Relaxed structures: I4/mcm Ta2B(001) on I4/mcm Mo2B(001)

1 cell of Ta2B(001) on 1 of Mo2B(001), with [100] along [010]; the film is strained by −4.1% and −4.1% in the plane and +3.4% along its normal. The learned potential PET-MAD placed the film on the substrate, for up to three pairs of terminations. DFT then relaxed up to 6 Å on each side of the interface, with the rest of the substrate held and the rest of the film rigid, and the same atoms of each slab alone.

The interface (20 B, 20 Mo and 20 Ta atoms), relaxed in r2SCAN+rVV10:
60
Lattice="5.5335 0 0 0 5.5335 0 0 0 35.84" pbc="T T F"
B 2.768 2.764 6.656
B 0 5.533 6.657
Mo 1.824 0.943 7.336
Mo 4.588 1.823 7.337
Mo 0.943 3.709 7.337
Mo 3.711 4.589 7.335
B 2.768 2.766 8.504
B 0 5.533 8.502
Mo 3.714 0.945 9.676
Mo 0.946 1.821 9.676
Mo 4.587 3.715 9.676
Mo 1.819 4.586 9.676
B 0.001 0 10.873
B 2.767 2.766 10.869
Mo 1.82 0.927 12.049
Mo 4.606 1.82 12.049
Mo 0.928 3.713 12.049
Mo 3.714 4.605 12.049
B 2.767 2.766 13.138
B 0 0 13.33
Mo 3.671 0.965 14.428
Mo 0.965 1.863 14.428
Mo 4.569 3.67 14.429
Mo 1.864 4.568 14.428
B 0 0 15.451
B 2.767 2.766 15.771
Mo 1.785 0.899 16.793
Mo 4.634 1.784 16.793
Mo 0.9 3.749 16.793
Mo 3.749 4.633 16.793
B 2.767 2.766 17.756
B 0 0 18.106
Ta 3.663 0.989 19.236
Ta 0.989 1.871 19.236
Ta 4.545 3.663 19.236
Ta 1.871 4.544 19.236
B 0 0 20.302
B 2.767 2.767 20.653
Ta 1.808 0.893 21.746
Ta 4.64 1.807 21.746
Ta 0.894 3.726 21.746
Ta 3.726 4.64 21.746
B 2.767 2.767 22.885
B 0 0 23.074
Ta 3.693 0.925 24.261
Ta 0.926 1.842 24.259
Ta 4.608 3.691 24.26
Ta 1.843 4.609 24.261
B 2.768 2.765 25.49
B 0.002 5.532 25.491
Ta 1.826 0.942 26.769
Ta 4.593 1.825 26.77
Ta 0.944 3.707 26.769
Ta 3.711 4.591 26.769
B 2.769 2.765 28.039
B 0.004 5.533 28.035
Ta 3.707 0.933 29.228
Ta 0.938 1.83 29.226
Ta 4.6 3.706 29.226
Ta 1.833 4.6 29.227

The strained slab of I4/mcm Ta2B(001) alone (10 B and 20 Ta atoms), relaxed in r2SCAN+rVV10:
30
Lattice="5.5335 0 0 0 5.5335 0 0 0 24" pbc="T T F"
B 2.762 2.765 6.642
B 5.529 5.532 6.642
Ta 3.68 0.916 7.375
Ta 0.914 1.847 7.375
Ta 4.611 3.683 7.375
Ta 1.844 4.614 7.375
B 2.762 2.765 8.563
B 5.529 5.532 8.563
Ta 1.836 0.924 9.885
Ta 4.603 1.839 9.885
Ta 0.922 3.691 9.885
Ta 3.688 4.606 9.885
B 2.762 2.765 11.145
B 5.529 5.531 11.145
Ta 3.688 0.923 12.39
Ta 0.921 1.84 12.389
Ta 4.603 3.689 12.389
Ta 1.837 4.607 12.39
B 2.763 2.764 13.62
B 5.53 5.531 13.621
Ta 1.821 0.94 14.898
Ta 4.587 1.824 14.899
Ta 0.939 3.705 14.898
Ta 3.705 4.589 14.898
B 2.764 2.763 16.168
B 5.532 5.531 16.164
Ta 3.702 0.932 17.357
Ta 0.932 1.828 17.356
Ta 4.595 3.704 17.356
Ta 1.827 4.599 17.356

The interface (20 B, 20 Mo and 20 Ta atoms), relaxed in r2SCAN+rVV10:
60
Lattice="5.5335 0 0 0 5.5335 0 0 0 38.4" pbc="T T F"
B 2.766 2.764 7.587
Mo 1.793 0.944 8.299
Mo 4.587 1.792 8.301
Mo 0.943 3.737 8.299
Mo 3.739 4.586 8.299
B 2.767 2.766 9.369
B 5.533 0 9.489
Mo 3.699 0.959 10.612
Mo 0.96 1.835 10.612
Mo 4.573 3.7 10.612
Mo 1.832 4.572 10.611
B 0.001 0 11.759
B 2.767 2.766 11.873
Mo 1.827 0.94 13.002
Mo 4.594 1.827 13.002
Mo 0.94 3.706 13.002
Mo 3.706 4.594 13.002
B 2.767 2.767 14.105
B 0 0 14.28
Mo 3.672 0.961 15.375
Mo 0.961 1.861 15.375
Mo 4.573 3.672 15.375
Mo 1.861 4.573 15.375
B 0 0 16.395
B 2.767 2.767 16.725
Mo 1.78 0.894 17.743
Mo 4.64 1.78 17.743
Mo 0.894 3.753 17.743
Mo 3.753 4.64 17.742
B 2.767 2.767 18.694
B 0 0 19.076
Ta 3.657 0.994 20.186
Ta 0.994 1.877 20.186
Ta 4.539 3.657 20.186
Ta 1.877 4.539 20.186
B 0 0 21.228
B 2.767 2.767 21.635
Ta 1.799 0.885 22.694
Ta 4.648 1.799 22.694
Ta 0.886 3.735 22.695
Ta 3.735 4.648 22.694
B 2.767 2.767 23.786
B 0 0 24.053
Ta 3.692 0.925 25.201
Ta 0.925 1.842 25.199
Ta 4.608 3.691 25.2
Ta 1.842 4.609 25.201
B 0.001 5.533 26.346
B 2.768 2.766 26.514
Ta 1.804 0.913 27.713
Ta 4.622 1.804 27.714
Ta 0.914 3.728 27.714
Ta 3.731 4.621 27.713
B 2.769 2.766 28.847
B 0.004 0 29.085
Ta 3.67 0.975 30.203
Ta 0.978 1.869 30.204
Ta 4.56 3.666 30.201
Ta 1.871 4.561 30.201
B 0.004 5.531 30.862

The strained slab of I4/mcm Ta2B(001) alone (10 B and 20 Ta atoms), relaxed in r2SCAN+rVV10:
30
Lattice="5.5335 0 0 0 5.5335 0 0 0 25.6" pbc="T T F"
B 5.53 0 7.087
Ta 3.653 0.989 7.8
Ta 0.986 1.877 7.8
Ta 4.541 3.656 7.8
Ta 1.874 4.544 7.8
B 5.53 0 8.879
B 2.764 2.767 9.226
Ta 1.794 0.878 10.303
Ta 4.652 1.797 10.303
Ta 0.875 3.736 10.303
Ta 3.733 4.655 10.303
B 2.763 2.766 11.356
B 5.53 0 11.67
Ta 3.689 0.925 12.799
Ta 0.922 1.842 12.797
Ta 4.604 3.691 12.798
Ta 1.839 4.609 12.799
B 5.531 5.532 13.944
B 2.765 2.766 14.112
Ta 1.801 0.913 15.311
Ta 4.618 1.804 15.312
Ta 0.911 3.728 15.312
Ta 3.728 4.621 15.311
B 2.766 2.765 16.445
B 0.001 0 16.683
Ta 3.666 0.975 17.801
Ta 0.975 1.868 17.802
Ta 4.557 3.666 17.799
Ta 1.868 4.56 17.799
B 0.001 5.531 18.46

The interface (20 B, 20 Mo and 20 Ta atoms), relaxed in r2SCAN+rVV10:
60
Lattice="5.5335 0 0 0 5.5335 0 0 0 35.84" pbc="T T F"
Mo 3.805 0.825 6.644
Mo 0.818 1.728 6.64
Mo 4.71 3.8 6.646
Mo 1.728 4.716 6.643
B 2.761 2.766 7.325
B 5.532 5.533 7.955
Mo 1.859 0.998 8.917
Mo 4.535 1.86 8.918
Mo 0.994 3.673 8.917
Mo 3.671 4.54 8.919
B 5.533 5.533 9.98
B 2.768 2.767 10.204
Mo 3.706 0.94 11.298
Mo 0.94 1.827 11.298
Mo 4.594 3.706 11.298
Mo 1.827 4.594 11.298
B 2.766 2.767 12.372
B 0 0 12.593
Mo 1.859 0.963 13.665
Mo 4.57 1.859 13.664
Mo 0.962 3.674 13.665
Mo 3.674 4.571 13.664
B 0 0 14.684
B 2.766 2.767 15.012
Mo 3.747 0.891 16.031
Mo 0.89 1.786 16.031
Mo 4.642 3.747 16.031
Mo 1.786 4.643 16.031
B 2.766 2.767 16.978
B 0 0 17.36
Ta 1.876 0.993 18.474
Ta 4.54 1.876 18.474
Ta 0.993 3.657 18.474
Ta 3.657 4.54 18.474
B 0 0 19.516
B 2.766 2.767 19.918
Ta 3.732 0.889 20.982
Ta 0.888 1.801 20.982
Ta 4.645 3.733 20.982
Ta 1.8 4.645 20.982
B 2.766 2.767 22.06
B 0 0 22.342
Ta 1.864 0.938 23.486
Ta 4.596 1.865 23.485
Ta 0.938 3.669 23.486
Ta 3.668 4.596 23.485
B 0 0 24.703
B 2.766 2.767 24.702
Ta 3.706 0.939 26
Ta 0.939 1.828 26
Ta 4.593 3.707 26.001
Ta 1.828 4.596 26.001
B 0.001 0 27.307
B 2.769 2.767 27.308
Ta 1.834 0.936 28.509
Ta 4.601 1.835 28.509
Ta 0.938 3.703 28.511
Ta 3.703 4.599 28.511
B 0.001 0 29.226
B 2.769 2.765 29.231

The strained slab of I4/mcm Ta2B(001) alone (10 B and 20 Ta atoms), relaxed in r2SCAN+rVV10:
30
Lattice="5.5335 0 0 0 5.5335 0 0 0 24" pbc="T T F"
Ta 1.839 0.918 6.631
Ta 4.606 1.84 6.631
Ta 0.917 3.684 6.631
Ta 3.683 4.607 6.631
B 2.761 2.762 7.798
B 5.528 5.529 7.796
Ta 3.693 0.927 9.115
Ta 0.926 1.83 9.115
Ta 4.596 3.694 9.115
Ta 1.829 4.597 9.115
B 2.761 2.762 10.344
B 5.528 5.529 10.344
Ta 1.844 0.913 11.611
Ta 4.611 1.845 11.611
Ta 0.912 3.68 11.611
Ta 3.679 4.612 11.611
B 2.761 2.762 12.826
B 5.528 5.528 12.827
Ta 3.7 0.934 14.124
Ta 0.934 1.823 14.124
Ta 4.588 3.702 14.125
Ta 1.823 4.591 14.125
B 2.764 2.762 15.432
B 5.529 5.528 15.431
Ta 1.828 0.931 16.633
Ta 4.596 1.83 16.633
Ta 0.933 3.698 16.635
Ta 3.698 4.594 16.635
B 2.764 2.76 17.355
B 5.529 5.528 17.35
